Relaxed structures from a DFT study of Si on Rh's site paired with one Rh vacancy in RhSi (P213)

They can include metastable forms and reference structures, such as a clean host or a free molecule. Learned potentials proposed many of the starting structures, and made any amorphous part.

A periodic cell (Rh62Si65), relaxed in r2SCAN:
127
Lattice="9.3657 9.3657 0 9.3657 0 9.3657 9.3657 -9.3657 0" pbc="T T T"
Si 10.781 -6.287 0.656
Rh 14.61 -4.179 0.721
Rh 5.388 -3.949 0.724
Rh 10.076 -3.936 0.735
Si 6.28 -1.603 0.734
Si 10.961 -1.574 0.727
Si 15.66 -1.586 0.746
Rh 10.097 0.733 0.732
Rh 14.783 0.727 0.727
Si 6.439 3.072 0.702
Si 10.984 3.083 0.734
Si 15.643 3.083 0.746
Rh 10.081 5.377 0.692
Si 10.998 7.778 0.747
Rh 10.069 -8.701 0.77
Rh 5.325 0.871 0.794
Si 13.35 -6.353 1.607
Si 7.745 -3.924 1.609
Si 12.372 -3.765 1.597
Rh 3.939 -1.636 1.639
Rh 8.646 -1.617 1.62
Rh 13.364 -1.609 1.605
Si 12.453 0.748 1.598
Si 17.139 0.724 1.637
Si 7.771 0.751 1.612
Rh 8.662 3.077 1.647
Rh 13.323 3.068 1.616
Si 7.755 5.401 1.622
Si 12.42 5.433 1.599
Rh 8.64 -6.283 1.662
Rh 18.13 -1.648 1.716
Si 2.938 0.511 1.705
Rh 11.23 -5.44 2.896
Rh 15.541 -5.454 3.03
Rh 6.318 -0.714 3.026
Si 19.511 1.561 3.027
Si 10.114 -3.077 3.08
Si 14.773 -3.094 3.088
Rh 11.001 -0.726 3.058
Rh 15.673 -0.742 3.055
Si 5.449 1.566 3.148
Si 10.112 1.594 3.085
Si 14.79 1.599 3.076
Rh 11.009 3.968 3.073
Rh 15.661 3.969 3.06
Si 10.117 6.253 3.077
Si 14.779 6.292 3.09
Rh 12.425 -7.779 3.883
Rh 17.084 -3.108 3.944
Si 17.965 -0.751 3.938
Si 8.635 -0.748 3.946
Si 13.31 3.932 3.934
Si 17.981 3.932 3.947
Si 8.629 3.95 3.947
Si 13.311 8.652 3.902
Rh 7.737 -3.055 3.974
Rh 12.442 -3.048 3.975
Si 13.32 -0.733 3.95
Rh 7.751 1.639 3.975
Rh 12.432 1.611 3.953
Rh 17.094 1.625 3.958
Rh 12.345 6.422 3.968
Si 13.335 -5.404 4.084
Rh 10.097 -4.023 5.329
Rh 19.459 0.639 5.27
Rh 14.782 -8.666 5.415
Si 15.647 -6.3 5.441
Rh 19.453 -3.96 5.409
Si 10.975 -1.605 5.429
Si 15.66 -1.596 5.436
Si 20.338 -1.589 5.443
Rh 10.076 0.707 5.4
Rh 14.782 0.714 5.405
Si 20.344 3.043 5.391
Si 10.953 3.068 5.413
Si 15.655 3.07 5.406
Rh 14.723 5.386 5.376
Si 15.653 7.753 5.421
Rh 14.788 -3.944 5.45
Rh 13.31 -6.346 6.297
Rh 18.004 -6.302 6.305
Si 12.446 -3.937 6.294
Si 17.128 -3.948 6.292
Rh 8.679 -1.667 6.339
Rh 13.335 -1.611 6.311
Rh 17.99 -1.61 6.306
Rh 22.712 -1.618 6.317
Si 7.774 0.733 6.301
Si 12.448 0.726 6.262
Si 17.135 0.727 6.275
Si 21.8 0.704 6.258
Rh 13.318 3.011 6.3
Rh 18.046 3.018 6.293
Si 12.43 5.44 6.256
Si 17.143 5.408 6.272
Rh 20.329 -5.415 7.728
Rh 20.334 -0.704 7.741
Rh 25.058 -0.72 7.746
Rh 15.7 3.967 7.704
Rh 20.364 3.964 7.722
Rh 15.656 -5.419 7.761
Si 14.784 -3.07 7.784
Si 19.459 -3.069 7.753
Rh 11.031 -0.652 7.751
Rh 15.644 -0.692 7.801
Si 10.093 1.598 7.764
Si 14.789 1.616 7.774
Si 19.487 1.602 7.76
Si 24.165 1.593 7.772
Si 14.792 6.281 7.757
Si 19.48 6.284 7.769
Si 13.302 4.018 8.444
Si 17.966 -5.41 8.622
Rh 12.422 -3.051 8.634
Rh 17.111 -3.066 8.638
Rh 21.797 -3.041 8.618
Si 17.987 -0.739 8.636
Si 22.687 -0.72 8.609
Rh 17.141 1.605 8.635
Rh 21.795 1.613 8.638
Si 18.011 3.944 8.607
Si 22.671 3.941 8.627
Si 18 8.605 8.646
Rh 17.131 -7.745 8.677
Si 13.315 -0.708 8.652
Rh 17.047 6.313 8.733
Rh 12.413 1.764 8.862

A periodic cell (Rh62Si65), relaxed in r2SCAN:
127
Lattice="9.3657 9.3657 0 9.3657 0 9.3657 9.3657 -9.3657 0" pbc="T T T"
Si 10.753 -6.207 0.615
Rh 10.061 -8.655 0.731
Rh 14.631 -4.124 0.698
Rh 5.396 -3.964 0.708
Si 6.302 -1.621 0.736
Si 10.954 -1.555 0.717
Si 15.658 -1.588 0.735
Rh 10.076 0.723 0.739
Rh 14.773 0.721 0.715
Si 6.432 3.069 0.691
Si 10.974 3.083 0.736
Si 15.639 3.081 0.738
Rh 10.075 5.397 0.711
Si 10.953 7.753 0.734
Rh 5.362 0.85 0.758
Si 13.332 -6.331 1.634
Si 7.782 -3.983 1.554
Si 12.372 -3.777 1.561
Rh 8.748 -1.761 1.634
Rh 3.989 -1.623 1.61
Rh 13.367 -1.606 1.604
Rh 18.002 -1.632 1.624
Si 3.033 0.601 1.605
Si 7.781 0.747 1.608
Si 12.45 0.743 1.601
Si 17.116 0.727 1.608
Rh 8.65 3.076 1.64
Rh 13.323 3.058 1.615
Si 7.742 5.403 1.609
Si 12.446 5.416 1.597
Rh 8.668 -6.25 1.656
Rh 11.154 -5.326 2.813
Rh 15.515 -5.455 3.001
Rh 6.364 -0.719 3.005
Si 10.113 -3.103 3.108
Si 14.769 -3.082 3.081
Rh 20.338 -0.76 3.081
Rh 10.997 -0.716 3.064
Rh 15.667 -0.73 3.074
Si 5.464 1.548 3.117
Si 10.106 1.598 3.093
Si 14.791 1.597 3.078
Si 19.463 1.59 3.055
Rh 10.99 3.96 3.056
Rh 15.655 3.958 3.059
Si 10.098 6.267 3.073
Si 14.803 6.273 3.072
Rh 12.446 -7.658 3.81
Rh 17.081 -3.11 3.933
Si 8.642 -0.758 3.944
Si 17.981 -0.753 3.948
Rh 17.117 1.616 3.944
Si 8.622 3.946 3.943
Si 13.309 3.935 3.933
Si 17.971 3.962 3.941
Rh 12.44 6.296 3.949
Si 13.318 8.606 3.932
Rh 7.723 -3.058 3.993
Rh 12.445 -3.047 3.982
Si 13.32 -0.729 3.952
Rh 12.434 1.613 3.956
Rh 7.733 1.65 3.985
Si 13.305 -5.374 4.081
Rh 14.728 -8.679 5.381
Si 15.646 -6.294 5.44
Rh 10.106 -4.019 5.356
Rh 19.448 -3.964 5.385
Rh 14.785 -3.948 5.441
Si 10.975 -1.6 5.429
Si 15.658 -1.599 5.433
Si 20.331 -1.618 5.428
Rh 10.073 0.713 5.4
Rh 14.782 0.724 5.416
Rh 19.489 0.736 5.372
Si 10.948 3.071 5.4
Si 15.652 3.068 5.407
Si 20.348 3.058 5.416
Rh 14.755 5.38 5.405
Si 15.653 7.75 5.428
Rh 13.32 -6.329 6.313
Rh 18.022 -6.302 6.319
Si 17.132 -3.954 6.279
Si 12.448 -3.93 6.304
Rh 8.678 -1.653 6.335
Rh 13.333 -1.607 6.316
Rh 17.997 -1.622 6.279
Rh 22.691 -1.649 6.33
Si 7.768 0.743 6.3
Si 12.443 0.737 6.274
Si 17.141 0.725 6.271
Si 21.8 0.74 6.28
Rh 13.295 3.03 6.306
Rh 18.015 3.055 6.288
Si 12.42 5.433 6.26
Si 17.134 5.408 6.281
Rh 20.337 -0.702 7.722
Rh 25.048 -0.712 7.73
Rh 15.676 3.944 7.727
Rh 20.357 3.965 7.736
Si 14.794 6.279 7.748
Rh 15.676 -5.395 7.753
Rh 20.318 -5.367 7.76
Si 14.784 -3.071 7.778
Si 19.411 -3.12 7.77
Rh 11.03 -0.662 7.755
Rh 15.67 -0.717 7.79
Si 10.091 1.599 7.772
Si 14.798 1.611 7.762
Si 19.48 1.601 7.751
Si 24.165 1.605 7.768
Si 19.473 6.283 7.768
Si 13.285 4.034 8.469
Si 18.022 -0.771 8.634
Si 13.325 -0.717 8.644
Si 22.673 -0.724 8.605
Rh 17.157 1.59 8.623
Rh 21.786 1.621 8.646
Si 18.004 3.942 8.608
Si 22.675 3.943 8.629
Si 17.985 8.625 8.633
Rh 17.111 -7.724 8.675
Si 18.013 -5.353 8.677
Rh 17.152 -3.069 8.672
Rh 12.417 -3.049 8.652
Rh 21.679 -3.034 8.684
Rh 17.058 6.29 8.68
Rh 12.428 1.771 8.837

A periodic cell (Rh62Si65), relaxed in r2SCAN:
127
Lattice="9.3657 9.3657 0 9.3657 0 9.3657 9.3657 -9.3657 0" pbc="T T T"
Rh 10.075 -8.653 0.74
Si 10.777 -6.27 0.66
Rh 14.621 -4.154 0.734
Rh 5.407 -3.98 0.7
Rh 10.053 -3.911 0.738
Si 10.958 -1.575 0.725
Si 15.658 -1.583 0.745
Rh 10.077 0.714 0.729
Rh 14.777 0.729 0.727
Si 6.427 3.048 0.708
Si 10.966 3.075 0.742
Si 15.65 3.084 0.74
Rh 10.065 5.385 0.708
Si 10.946 7.754 0.733
Si 6.343 -1.542 0.753
Rh 5.404 0.754 0.77
Si 7.723 -3.897 1.616
Si 12.358 -3.762 1.601
Rh 13.366 -1.611 1.608
Rh 18.002 -1.633 1.628
Si 3.092 0.582 1.638
Si 12.447 0.749 1.599
Si 17.123 0.734 1.611
Rh 13.335 3.063 1.623
Si 7.736 5.387 1.616
Si 12.457 5.417 1.6
Rh 8.627 -6.278 1.653
Si 13.32 -6.297 1.682
Rh 4.118 -1.633 1.695
Rh 8.594 -1.597 1.657
Si 7.72 0.684 1.67
Rh 8.644 3.054 1.667
Rh 11.17 -5.4 2.916
Rh 15.512 -5.473 3.021
Rh 11.005 -0.721 3.046
Si 14.77 -3.086 3.093
Si 10.092 -3.048 3.089
Rh 20.337 -0.771 3.059
Rh 15.668 -0.73 3.076
Si 5.519 1.474 3.058
Si 10.118 1.595 3.079
Si 14.795 1.601 3.082
Si 19.474 1.597 3.061
Rh 10.988 3.963 3.056
Rh 15.686 3.967 3.078
Si 10.091 6.256 3.074
Si 14.809 6.253 3.084
Rh 12.47 -7.687 3.815
Rh 17.083 -3.114 3.941
Si 17.983 -0.753 3.949
Si 8.601 -0.687 3.899
Si 8.622 3.947 3.946
Si 13.314 3.94 3.934
Si 17.982 3.939 3.948
Rh 12.43 6.286 3.944
Si 13.278 8.611 3.935
Rh 12.432 -3.038 3.986
Rh 7.658 -2.921 3.992
Si 13.319 -0.729 3.952
Rh 7.707 1.591 3.975
Rh 12.434 1.619 3.954
Rh 17.122 1.608 3.958
Si 13.312 -5.38 4.11
Rh 14.736 -8.749 5.287
Rh 10.06 -4.002 5.317
Si 15.631 -6.311 5.42
Rh 19.453 -3.956 5.404
Rh 14.781 -3.943 5.448
Si 10.967 -1.589 5.426
Si 15.656 -1.598 5.428
Si 20.337 -1.608 5.419
Rh 10.086 0.712 5.394
Rh 14.779 0.726 5.404
Rh 19.497 0.735 5.372
Si 10.947 3.07 5.404
Si 15.666 3.068 5.418
Si 20.351 3.072 5.399
Rh 14.768 5.378 5.414
Si 15.66 7.766 5.466
Rh 13.336 -6.365 6.311
Rh 17.999 -6.317 6.284
Si 17.132 -3.951 6.286
Si 12.44 -3.921 6.305
Rh 13.329 -1.614 6.316
Rh 18.008 -1.613 6.278
Rh 22.684 -1.623 6.31
Si 7.77 0.71 6.279
Si 12.45 0.733 6.26
Si 17.147 0.735 6.275
Si 21.806 0.734 6.276
Rh 13.311 3.022 6.297
Rh 18.029 3.054 6.296
Si 12.432 5.425 6.258
Si 17.138 5.424 6.283
Rh 8.703 -1.654 6.374
Rh 15.663 -5.415 7.743
Rh 20.323 -5.42 7.734
Rh 20.346 -0.716 7.742
Rh 25.034 -0.696 7.737
Rh 15.688 3.946 7.728
Rh 20.374 3.986 7.721
Si 14.792 -3.061 7.787
Si 19.458 -3.068 7.753
Rh 15.663 -0.699 7.754
Rh 11.053 -0.633 7.765
Si 10.101 1.607 7.772
Si 14.804 1.614 7.76
Si 19.483 1.605 7.759
Si 24.16 1.602 7.78
Si 14.79 6.28 7.756
Si 19.479 6.287 7.78
Si 13.316 4.024 8.451
Si 17.964 -5.403 8.612
Rh 17.113 -3.052 8.626
Rh 21.801 -3.054 8.62
Si 17.996 -0.735 8.614
Si 22.673 -0.721 8.615
Rh 17.148 1.604 8.626
Si 18.006 3.939 8.62
Si 22.675 3.942 8.633
Si 17.992 8.627 8.642
Rh 17.117 -7.742 8.655
Rh 12.42 -3.02 8.692
Si 13.338 -0.725 8.653
Rh 21.784 1.625 8.654
Rh 17.037 6.298 8.7
Rh 12.472 1.794 8.899

A periodic cell (Rh62Si65), relaxed in r2SCAN:
127
Lattice="9.3657 9.3657 0 9.3657 0 9.3657 9.3657 -9.3657 0" pbc="T T T"
Rh 10.066 -8.658 0.727
Si 10.796 -6.276 0.655
Rh 5.405 -3.964 0.727
Rh 10.037 -3.952 0.731
Rh 14.637 -4.034 0.725
Si 6.283 -1.598 0.736
Si 10.906 -1.59 0.719
Rh 14.68 0.568 0.711
Rh 10.088 0.738 0.733
Si 6.432 3.093 0.691
Si 10.98 3.081 0.74
Si 15.645 3.076 0.75
Rh 10.088 5.393 0.719
Si 10.956 7.752 0.735
Si 15.606 -1.69 0.802
Rh 5.359 0.875 0.778
Si 13.346 -6.275 1.618
Si 7.749 -3.932 1.618
Rh 3.985 -1.622 1.606
Rh 8.643 -1.601 1.643
Rh 18.009 -1.636 1.639
Si 3.043 0.604 1.618
Si 17.102 0.707 1.606
Si 7.772 0.763 1.618
Si 12.462 0.769 1.607
Rh 13.351 3.049 1.611
Rh 8.653 3.081 1.647
Si 7.757 5.412 1.618
Si 12.451 5.413 1.602
Rh 8.644 -6.308 1.679
Si 12.432 -3.587 1.651
Rh 11.259 -5.398 2.857
Rh 15.523 -5.435 2.985
Si 14.726 -3.023 3.025
Rh 6.313 -0.711 3.044
Rh 11.118 -0.712 2.967
Rh 15.62 -0.749 3.035
Si 10.129 -3.075 3.054
Rh 20.334 -0.764 3.081
Si 5.449 1.573 3.133
Si 10.12 1.595 3.083
Si 14.766 1.565 3.076
Si 19.473 1.587 3.068
Rh 15.659 3.947 3.069
Rh 10.997 3.96 3.06
Si 10.096 6.265 3.084
Si 14.796 6.275 3.087
Rh 12.454 -7.718 3.859
Rh 17.069 -3.089 3.947
Si 13.363 -0.764 3.94
Si 13.318 3.934 3.942
Si 8.618 3.96 3.943
Si 13.318 8.607 3.937
Rh 7.746 -3.059 3.964
Rh 12.45 -2.992 3.951
Si 17.982 -0.753 3.953
Si 8.627 -0.742 3.951
Rh 12.433 1.632 3.978
Rh 17.097 1.585 3.955
Rh 7.731 1.656 3.983
Si 17.965 3.936 3.953
Rh 12.44 6.288 3.95
Si 13.335 -5.397 4.081
Rh 10.118 -4.014 5.311
Rh 14.745 -8.668 5.4
Si 15.643 -6.286 5.433
Rh 19.445 -3.96 5.398
Rh 14.772 -3.946 5.431
Si 10.988 -1.59 5.419
Si 15.655 -1.602 5.446
Si 20.326 -1.613 5.42
Rh 10.081 0.691 5.365
Rh 14.784 0.715 5.423
Rh 19.485 0.735 5.386
Si 10.955 3.077 5.414
Si 15.659 3.069 5.418
Si 20.359 3.074 5.392
Rh 14.77 5.391 5.412
Si 15.661 7.747 5.423
Rh 13.323 -6.327 6.313
Rh 18.015 -6.316 6.322
Si 12.445 -3.933 6.303
Si 17.121 -3.949 6.285
Rh 8.692 -1.654 6.32
Rh 13.336 -1.618 6.33
Rh 17.997 -1.619 6.295
Rh 22.684 -1.642 6.294
Si 7.771 0.732 6.29
Si 12.454 0.729 6.27
Si 17.139 0.727 6.279
Si 21.804 0.733 6.283
Rh 13.324 3.032 6.312
Rh 18.019 3.06 6.286
Si 12.438 5.424 6.26
Si 17.151 5.415 6.279
Rh 20.347 -5.38 7.738
Rh 20.334 -0.726 7.735
Rh 25.069 -0.728 7.711
Rh 15.682 3.972 7.745
Rh 20.358 3.969 7.731
Rh 15.66 -5.411 7.755
Si 14.785 -3.078 7.78
Si 19.455 -3.073 7.76
Rh 11.027 -0.655 7.753
Rh 15.651 -0.695 7.798
Si 10.094 1.602 7.769
Si 14.801 1.623 7.769
Si 19.486 1.605 7.752
Si 24.157 1.581 7.776
Si 14.802 6.312 7.766
Si 19.48 6.281 7.762
Si 13.308 4.055 8.478
Si 17.96 -5.414 8.627
Rh 17.104 -3.057 8.644
Si 13.317 -0.709 8.65
Si 17.992 -0.74 8.632
Si 22.687 -0.733 8.563
Rh 17.151 1.607 8.623
Rh 21.797 1.624 8.639
Si 22.675 3.946 8.629
Si 18.014 3.952 8.61
Si 17.982 8.613 8.643
Rh 17.072 -7.744 8.696
Rh 12.419 -3.053 8.655
Rh 21.794 -2.964 8.72
Rh 17.097 6.295 8.675
Rh 12.435 1.769 8.827

A periodic cell (Rh62Si65), relaxed in r2SCAN:
127
Lattice="9.3657 9.3657 0 9.3657 0 9.3657 9.3657 -9.3657 0" pbc="T T T"
Si 10.761 -6.286 0.656
Rh 14.6 -4.177 0.732
Rh 5.403 -3.973 0.717
Rh 10.045 -3.948 0.741
Si 6.282 -1.609 0.731
Si 10.954 -1.577 0.724
Si 15.647 -1.584 0.734
Rh 10.093 0.731 0.73
Rh 14.766 0.726 0.711
Rh 5.334 0.886 0.749
Si 6.429 3.078 0.706
Si 10.976 3.086 0.742
Rh 10.064 5.393 0.716
Si 10.893 7.787 0.687
Si 15.651 3.066 0.751
Si 13.331 -6.331 1.623
Si 7.745 -3.922 1.613
Si 12.353 -3.766 1.597
Rh 4.001 -1.642 1.608
Rh 8.643 -1.615 1.617
Rh 13.357 -1.613 1.605
Rh 18.03 -1.585 1.616
Si 3.034 0.587 1.585
Si 7.773 0.749 1.608
Si 12.449 0.749 1.602
Si 17.143 0.682 1.564
Rh 8.653 3.073 1.645
Rh 13.329 3.065 1.626
Si 7.742 5.404 1.618
Si 12.435 5.424 1.597
Rh 8.702 -6.422 1.693
Rh 11.197 -5.421 2.906
Rh 15.559 -5.437 3.038
Rh 6.319 -0.705 3.029
Rh 20.33 -0.684 2.975
Rh 15.697 3.961 3.046
Si 10.106 -3.071 3.087
Si 14.771 -3.084 3.091
Rh 11.001 -0.724 3.055
Rh 15.655 -0.731 3.063
Si 5.462 1.575 3.122
Si 10.114 1.599 3.086
Si 14.796 1.592 3.075
Si 19.462 1.568 3.105
Rh 10.991 3.967 3.065
Si 10.097 6.285 3.068
Si 14.794 6.28 3.084
Rh 12.477 -7.717 3.844
Rh 17.091 -3.082 3.935
Si 17.98 -0.73 3.934
Si 13.308 3.941 3.936
Si 8.626 3.953 3.947
Si 13.322 8.614 3.928
Rh 7.736 -3.042 3.98
Rh 12.443 -3.047 3.976
Si 8.635 -0.746 3.95
Si 13.316 -0.733 3.952
Rh 7.744 1.637 3.975
Rh 12.431 1.618 3.956
Rh 17.09 1.599 3.992
Si 17.97 3.931 3.956
Rh 12.41 6.33 3.952
Si 13.333 -5.393 4.089
Rh 10.092 -4.016 5.332
Rh 14.75 -8.663 5.4
Si 15.65 -6.297 5.443
Rh 19.441 -3.95 5.391
Si 10.977 -1.601 5.429
Si 15.652 -1.596 5.435
Si 20.332 -1.606 5.423
Rh 10.08 0.702 5.395
Rh 14.771 0.708 5.413
Rh 19.498 0.716 5.388
Si 10.947 3.068 5.412
Si 15.653 3.069 5.416
Si 20.352 3.063 5.4
Rh 14.753 5.381 5.392
Si 15.664 7.758 5.437
Rh 14.791 -3.939 5.457
Rh 13.315 -6.325 6.313
Rh 18.008 -6.311 6.299
Si 12.437 -3.933 6.301
Si 17.132 -3.948 6.287
Rh 13.311 -1.614 6.328
Rh 17.995 -1.606 6.288
Rh 22.7 -1.622 6.304
Si 7.775 0.728 6.291
Si 12.436 0.726 6.264
Si 17.134 0.722 6.285
Si 21.814 0.731 6.291
Rh 13.312 3.003 6.315
Rh 18.023 3.05 6.3
Si 12.428 5.435 6.254
Si 17.138 5.423 6.29
Rh 8.701 -1.654 6.358
Rh 20.323 -5.387 7.709
Si 19.451 -3.07 7.75
Rh 20.339 -0.725 7.746
Rh 25.067 -0.697 7.738
Si 14.805 1.612 7.75
Rh 15.684 3.959 7.722
Rh 20.355 3.965 7.733
Rh 15.673 -5.433 7.762
Si 14.78 -3.079 7.786
Rh 15.64 -0.706 7.798
Rh 11.023 -0.625 7.805
Si 10.06 1.563 7.794
Si 19.484 1.601 7.759
Si 24.16 1.599 7.772
Si 14.793 6.287 7.757
Si 19.465 6.27 7.773
Si 13.284 4.018 8.448
Si 17.985 -5.424 8.62
Rh 17.11 -3.07 8.635
Rh 21.795 -3.044 8.621
Si 17.99 -0.745 8.627
Si 22.686 -0.725 8.604
Rh 17.144 1.601 8.627
Rh 21.788 1.622 8.647
Si 22.671 3.942 8.636
Si 17.999 3.952 8.614
Rh 17.167 -7.746 8.702
Rh 12.408 -3.061 8.656
Si 13.308 -0.73 8.667
Rh 17.045 6.307 8.712
Si 18.06 8.688 8.695
Rh 12.316 1.758 8.895

A periodic cell (Rh62Si65), relaxed in r2SCAN:
127
Lattice="9.3657 9.3657 0 9.3657 0 9.3657 9.3657 -9.3657 0" pbc="T T T"
Si 10.778 -6.288 0.649
Rh 10.054 -8.667 0.726
Rh 5.4 -3.962 0.715
Rh 10.074 -3.94 0.728
Si 6.292 -1.588 0.736
Si 10.965 -1.579 0.725
Si 15.656 -1.592 0.746
Rh 14.776 0.721 0.725
Rh 10.067 0.762 0.73
Si 15.639 3.08 0.744
Rh 9.989 5.277 0.7
Si 10.947 7.741 0.732
Rh 14.571 -4.221 0.765
Rh 5.336 0.859 0.778
Si 10.941 3.034 0.786
Si 6.459 3.07 0.788
Si 13.292 -6.36 1.575
Si 7.745 -3.928 1.606
Si 12.355 -3.764 1.613
Rh 3.983 -1.641 1.605
Rh 8.657 -1.625 1.619
Rh 13.374 -1.623 1.615
Rh 18.019 -1.638 1.615
Si 3.025 0.563 1.596
Si 12.458 0.746 1.608
Si 17.114 0.73 1.614
Rh 13.33 3.063 1.631
Si 7.774 5.418 1.626
Si 12.432 5.398 1.594
Rh 8.631 -6.294 1.656
Si 7.842 0.764 1.665
Rh 11.176 -5.423 2.915
Rh 15.742 -5.398 3.003
Rh 6.324 -0.722 3.036
Rh 11.004 -0.711 3.037
Si 10.048 1.659 3.018
Rh 10.933 3.95 3.025
Si 10.113 -3.07 3.085
Si 14.785 -3.085 3.107
Rh 20.331 -0.766 3.08
Rh 15.671 -0.725 3.071
Si 5.51 1.604 3.093
Si 14.783 1.597 3.091
Si 19.476 1.589 3.068
Rh 15.665 3.958 3.067
Si 10.072 6.248 3.078
Si 14.791 6.277 3.083
Rh 12.509 -7.696 3.791
Si 8.641 -0.757 3.943
Rh 7.766 1.672 3.938
Si 8.675 3.907 3.932
Si 13.305 3.941 3.933
Rh 12.419 6.278 3.941
Si 13.326 8.609 3.926
Rh 7.741 -3.062 3.97
Rh 17.106 -3.056 3.982
Rh 12.44 -3.046 3.982
Si 13.31 -0.723 3.953
Si 17.994 -0.747 3.955
Rh 12.405 1.632 3.955
Rh 17.12 1.604 3.963
Si 17.975 3.934 3.951
Si 13.364 -5.401 4.061
Rh 10.091 -4.02 5.337
Rh 14.769 -8.65 5.374
Si 15.665 -6.29 5.443
Rh 14.793 -3.957 5.432
Rh 19.45 -3.96 5.414
Si 10.973 -1.596 5.421
Si 15.662 -1.589 5.444
Si 20.338 -1.606 5.428
Rh 10.056 0.704 5.382
Rh 14.775 0.716 5.409
Rh 19.506 0.744 5.381
Si 10.943 3.063 5.411
Si 15.651 3.065 5.409
Si 20.365 3.063 5.391
Rh 14.761 5.392 5.401
Si 15.655 7.755 5.419
Rh 13.324 -6.336 6.299
Rh 18.004 -6.315 6.314
Si 12.445 -3.941 6.294
Si 17.139 -3.946 6.292
Rh 8.675 -1.664 6.338
Rh 13.338 -1.622 6.326
Rh 18.013 -1.598 6.312
Rh 22.688 -1.616 6.286
Si 7.763 0.728 6.295
Si 12.435 0.726 6.256
Si 17.145 0.73 6.283
Si 21.812 0.738 6.281
Rh 13.312 3.018 6.283
Rh 18.015 3.029 6.303
Si 12.429 5.429 6.253
Si 17.133 5.405 6.282
Rh 20.321 -5.412 7.729
Rh 11.026 -0.662 7.747
Rh 25.033 -0.724 7.734
Rh 15.672 3.944 7.715
Rh 20.375 3.966 7.713
Rh 15.654 -5.41 7.756
Si 14.784 -3.072 7.782
Si 19.462 -3.066 7.758
Rh 15.671 -0.669 7.793
Rh 20.345 -0.704 7.76
Si 10.085 1.589 7.757
Si 14.796 1.618 7.774
Si 19.486 1.626 7.777
Si 24.155 1.593 7.767
Si 14.779 6.27 7.757
Si 19.467 6.265 7.765
Si 13.301 4.022 8.427
Si 17.959 -5.408 8.62
Rh 17.105 -3.057 8.637
Rh 21.808 -3.048 8.617
Si 13.315 -0.722 8.645
Si 17.989 -0.723 8.642
Si 22.682 -0.728 8.611
Si 17.997 3.931 8.592
Si 22.662 3.937 8.642
Si 17.981 8.614 8.623
Rh 17.103 -7.743 8.659
Rh 12.382 -3.057 8.675
Rh 21.804 1.62 8.653
Rh 17.032 6.291 8.697
Rh 17.135 1.686 8.753
Rh 12.419 1.757 8.823

A periodic cell (Rh62Si65), relaxed in r2SCAN:
127
Lattice="9.3657 9.3657 0 9.3657 0 9.3657 9.3657 -9.3657 0" pbc="T T T"
Rh 10.083 -8.665 0.708
Si 10.895 -6.199 0.699
Rh 5.407 -3.961 0.718
Si 6.279 -1.596 0.731
Si 10.971 -1.585 0.737
Si 15.643 -1.59 0.747
Rh 10.1 0.725 0.72
Rh 14.756 0.711 0.717
Si 6.405 3.054 0.746
Si 10.979 3.083 0.735
Si 15.639 3.08 0.737
Rh 10.075 5.403 0.711
Si 10.958 7.753 0.725
Rh 14.562 -4.25 0.755
Rh 10.064 -3.954 0.764
Rh 5.33 0.879 0.795
Si 13.196 -6.323 1.592
Si 7.765 -3.93 1.628
Rh 13.362 -1.671 1.624
Rh 3.972 -1.619 1.597
Rh 8.642 -1.603 1.618
Rh 18.017 -1.621 1.629
Si 3.017 0.61 1.594
Si 7.778 0.744 1.613
Si 12.454 0.73 1.598
Si 17.127 0.736 1.604
Rh 8.668 3.059 1.639
Rh 13.328 3.062 1.614
Si 7.755 5.408 1.62
Si 12.448 5.415 1.589
Rh 8.735 -6.305 1.701
Si 12.291 -3.912 1.672
Rh 6.304 -0.701 3.032
Rh 15.671 3.954 3.044
Rh 15.659 -5.414 3.058
Si 10.116 -3.079 3.061
Si 14.789 -3.093 3.089
Rh 11.008 -0.728 3.06
Rh 15.669 -0.726 3.061
Rh 20.361 -0.738 3.088
Si 5.481 1.621 3.121
Si 10.114 1.59 3.086
Si 14.784 1.589 3.076
Si 19.473 1.582 3.059
Rh 10.988 3.965 3.058
Si 10.101 6.274 3.079
Si 14.788 6.284 3.074
Rh 12.413 -7.537 3.784
Rh 12.395 -3.12 3.946
Si 8.637 -0.749 3.946
Si 13.314 -0.75 3.942
Si 17.993 -0.738 3.95
Rh 12.429 1.606 3.947
Si 13.307 3.94 3.921
Si 17.952 3.951 3.937
Rh 12.434 6.298 3.944
Si 13.32 8.608 3.933
Si 13.342 -5.348 4.008
Rh 17.113 -3.069 3.965
Rh 7.711 -3.03 3.975
Rh 7.757 1.623 3.991
Rh 17.109 1.604 3.954
Si 8.641 3.945 3.958
Rh 10.069 -4.052 5.281
Rh 14.706 -8.654 5.363
Si 15.65 -6.293 5.438
Rh 19.449 -3.952 5.404
Rh 14.796 -3.943 5.434
Si 10.966 -1.621 5.415
Si 15.655 -1.597 5.429
Si 20.342 -1.602 5.43
Rh 10.08 0.704 5.406
Rh 14.777 0.71 5.404
Rh 19.503 0.741 5.381
Si 10.949 3.069 5.399
Si 15.664 3.068 5.405
Si 20.349 3.082 5.428
Rh 14.758 5.386 5.392
Si 15.641 7.763 5.424
Rh 13.321 -6.321 6.302
Rh 18.01 -6.308 6.314
Si 12.43 -3.959 6.27
Si 17.137 -3.939 6.296
Rh 8.681 -1.68 6.34
Rh 13.319 -1.633 6.287
Rh 18.005 -1.601 6.3
Rh 22.694 -1.631 6.306
Si 7.768 0.731 6.297
Si 12.448 0.724 6.267
Si 17.137 0.734 6.278
Si 21.8 0.748 6.279
Rh 13.321 3.027 6.253
Rh 18.015 3.052 6.306
Si 12.43 5.437 6.256
Si 17.127 5.415 6.279
Rh 15.664 -5.408 7.748
Rh 20.332 -5.396 7.713
Rh 11.02 -0.682 7.743
Rh 20.351 -0.721 7.744
Rh 25.044 -0.707 7.726
Rh 15.687 3.958 7.715
Rh 20.349 3.982 7.736
Si 14.786 -3.073 7.771
Si 19.458 -3.068 7.755
Rh 15.647 -0.704 7.782
Si 10.1 1.61 7.774
Si 14.789 1.609 7.755
Si 19.483 1.605 7.756
Si 24.152 1.598 7.763
Si 14.769 6.269 7.773
Si 19.471 6.287 7.777
Si 13.314 4.013 8.391
Si 17.984 -5.417 8.635
Rh 12.425 -3.057 8.639
Rh 17.115 -3.058 8.646
Rh 21.788 -3.061 8.645
Si 13.319 -0.718 8.624
Si 17.995 -0.738 8.631
Si 22.678 -0.748 8.622
Rh 17.126 1.604 8.641
Rh 21.793 1.625 8.641
Si 17.993 3.945 8.623
Si 22.675 3.947 8.623
Si 17.984 8.616 8.633
Rh 17.104 -7.724 8.683
Rh 12.442 1.719 8.737
Rh 17.02 6.298 8.718
